Relaxed structures from a DFT study of the aqueous oxidation of the Si-H bond of Si(SiH3)2F-H (a cluster model of silicon) by HO2⁻; 3 further explicit waters, multistep oxidation

They can include metastable forms and fragments. Learned potentials proposed many of the starting structures.

The reactants' complex (1 F, 14 H, 5 O and 3 Si atoms, charge -1, singlet), relaxed in B3LYP-D4 in a continuum of water:
23
pbc="F F F"
F -1.413 -2.863 1.191
Si -0.997 -1.443 0.398
Si -0.53 -2.152 -1.788
Si -2.867 -0.059 0.676
H 0.193 -1.031 1.175
O 2.264 2.601 -0.12
O 1.867 1.341 0.508
O -0.355 0.737 -0.651
O 3.308 -0.548 -0.638
O 0.427 1.994 2.636
H -1.336 -1.376 -2.768
H -0.843 -3.596 -1.974
H 0.908 -1.95 -2.116
H -3.384 0.398 -0.64
H -3.973 -0.778 1.37
H -2.527 1.136 1.495
H 2.755 0.175 -0.208
H -0.273 0.87 -1.606
H 0.547 0.992 -0.243
H 2.704 -0.979 -1.261
H 3.047 2.857 0.394
H 0.972 1.752 1.828
H -0.492 1.922 2.34

The products' complex (1 F, 14 H, 5 O and 3 Si atoms, charge -1, singlet), relaxed in B3LYP-D4 in a continuum of water:
23
pbc="F F F"
F 2.087 0.089 -1.83
Si 0.555 -0.369 -1.389
Si 0.628 -2.734 -1.358
Si -0.826 0.473 -3.113
H 2.304 1.859 1.632
O -2.003 1.643 0.774
O 0.189 0.238 0.038
O -0.509 1.421 3.369
O -0.352 -1.164 2.22
O 1.405 2.154 1.423
H -0.724 -3.283 -1.061
H 1.068 -3.303 -2.664
H 1.561 -3.23 -0.307
H -2.243 0.081 -2.869
H -0.439 -0.052 -4.453
H -0.77 1.961 -3.171
H -1.765 1.727 1.716
H -0.501 0.469 3.124
H 0.208 1.789 2.806
H -0.11 -0.694 1.368
H 0.452 -1.634 2.485
H -1.236 1.129 0.41
H 1.02 1.432 0.848

An intermediate (1 F, 14 H, 5 O and 3 Si atoms, charge -1, singlet), relaxed in B3LYP-D4 in a continuum of water:
23
pbc="F F F"
F 2.442 -0.775 2.66
Si 1.117 -0.371 1.514
Si 0.519 1.398 2.957
Si 2.733 0.065 -0.151
H 0.532 -1.734 1.7
O -0.316 -0.14 0.37
O -0.315 1.19 -0.213
O -2.506 -1.187 -2.77
O -0.405 0.561 -2.846
O -2.752 -1.126 -0.056
H -0.773 2.076 2.647
H 0.415 0.925 4.37
H 1.565 2.464 2.968
H 2.233 -0.008 -1.554
H 3.875 -0.895 -0.068
H 3.339 1.421 0.011
H -2.807 -2.003 0.354
H -2.67 -1.203 -1.791
H -1.152 -0.09 -2.887
H -0.313 0.983 -1.187
H 0.392 0.048 -3.047
H -3.312 -0.813 -3.157
H -1.842 -0.787 0.175
